Relaxed structures from a DFT study of the aqueous cleavage of the Si-O bond of Si(OH)3-OSO2OH (a cluster model of SiO2 in sulfuric acid) by H3PO4; 3 further explicit waters

They can include metastable forms and fragments. Learned potentials proposed many of the starting structures.

The reactants' complex (13 H, 14 O, 1 P, 1 S and 1 Si atoms, singlet), relaxed in B3LYP-D4 in a continuum of water:
30
pbc="F F F"
O 0.496 -2.673 1.339
S -0.051 -1.514 2.026
O 0.597 -0.261 1.606
O -0.167 -1.652 3.457
O -1.565 -1.388 1.515
Si -2.307 -0.575 0.271
O -1.519 -0.722 -1.13
O -3.749 -1.31 0.24
O -2.39 1.031 0.606
O 3.058 0.989 -2.462
P 1.931 0.212 -1.684
O 2.008 -1.178 -2.365
O 0.575 0.851 -1.762
O 2.444 0.12 -0.205
O 0.335 -2.847 -1.467
O 0.844 2.449 2.051
O -0.39 2.615 -0.15
H 1.736 -0.064 0.484
H -0.773 -0.111 -1.376
H -4.437 -0.999 -0.368
H -2.815 1.341 1.422
H 3.181 1.919 -2.2
H 1.338 -1.897 -2.003
H 0.074 1.99 -0.809
H -0.486 -2.316 -1.528
H 0.489 -2.9 -0.498
H 0.802 1.471 2.133
H 1.789 2.669 2.029
H 0.18 2.624 0.722
H -1.227 2.127 0.107

The products' complex (13 H, 14 O, 1 P, 1 S and 1 Si atoms, singlet), relaxed in B3LYP-D4 in a continuum of water:
30
pbc="F F F"
O -3.06 1.271 1.974
S -3.609 0.787 0.557
O -4.864 1.485 0.41
O -3.723 -0.668 0.614
O -2.579 1.205 -0.42
Si 0.46 1.002 0.859
O -0.526 0.328 1.973
O 1.993 1.216 1.36
O -0.156 2.422 0.381
O 0.646 -0.05 -0.392
P 0.084 -0.957 -1.54
O -0.276 -2.327 -0.888
O 1.075 -1.144 -2.631
O -1.207 -0.268 -2.09
O 4.085 0.756 -0.407
O 3.55 -0.731 -2.343
O -1.51 -2.1 1.376
H 3.985 -1.587 -2.18
H -0.716 -0.646 1.932
H 2.205 1.806 2.1
H -1.08 2.382 0.058
H -2.124 0.948 2.107
H -0.781 -2.302 -0.004
H 2.533 -0.905 -2.446
H 3.352 0.924 0.23
H 4.36 1.631 -0.726
H -1.8 0.227 -1.444
H 3.737 -0.101 -1.513
H -1.653 -2.882 1.932
H -2.398 -1.725 1.165

An intermediate (13 H, 14 O, 1 P, 1 S and 1 Si atoms, singlet), relaxed in B3LYP-D4 in a continuum of water:
30
pbc="F F F"
O 0.013 -3.692 0.258
S 0.996 -2.617 0.383
O 1.722 -2.4 -0.883
O 1.899 -2.781 1.517
O 0.214 -1.306 0.682
Si -1.198 -0.537 -0.076
O -1.429 0.296 1.343
O -1.963 -1.916 -0.512
O -2.689 0.367 -0.808
O 0.938 2.016 -2.545
P 1.108 1.012 -1.338
O 2.159 -0.039 -1.814
O 1.487 1.797 -0.137
O -0.256 0.266 -1.214
O 2.306 -0.594 3.149
O -2.177 2.67 -1.838
O 0.833 1.271 2.288
H -2.186 0.901 1.38
H 2.072 -0.854 4.054
H -1.493 -2.746 -0.286
H -2.516 1.274 -1.252
H 0.804 1.608 -3.42
H 2.035 -0.979 -1.447
H 2.167 -1.4 2.595
H 1.183 1.518 1.363
H -0.077 0.891 2.097
H -1.317 2.66 -2.294
H -2.816 2.978 -2.5
H 1.428 0.495 2.657
H -3.248 -0.161 -1.404

An intermediate (13 H, 14 O, 1 P, 1 S and 1 Si atoms, singlet), relaxed in B3LYP-D4 in a continuum of water:
30
pbc="F F F"
O -3.348 -0.142 1.325
S -2.421 -0.232 0.173
O -3.1 0.111 -1.073
O -1.788 -1.559 0.13
O -1.341 0.828 0.417
Si 0.477 0.894 0.755
O 0.183 -0.045 2.126
O 2.197 0.983 1.088
O 0.335 2.54 0.776
O 0.77 0.126 -0.704
P 1.161 -1.061 -1.627
O 0.357 -2.306 -1.114
O 2.623 -1.355 -1.654
O 0.674 -0.682 -3.057
O -1.823 -0.336 -3.462
O 4.056 0.235 -0.325
O -1.964 -0.056 3.445
H 3.265 0.623 0.308
H 0.977 -0.296 2.624
H 2.465 1.61 1.777
H -0.566 2.875 0.654
H -2.086 0.781 3.931
H -0.519 -2.07 -0.672
H 3.559 -0.438 -0.935
H -2.304 -0.189 -2.613
H -2.215 -1.138 -3.844
H -0.339 -0.551 -3.198
H 4.384 0.96 -0.888
H -1.03 -0.034 2.984
H -2.636 -0.076 2.655
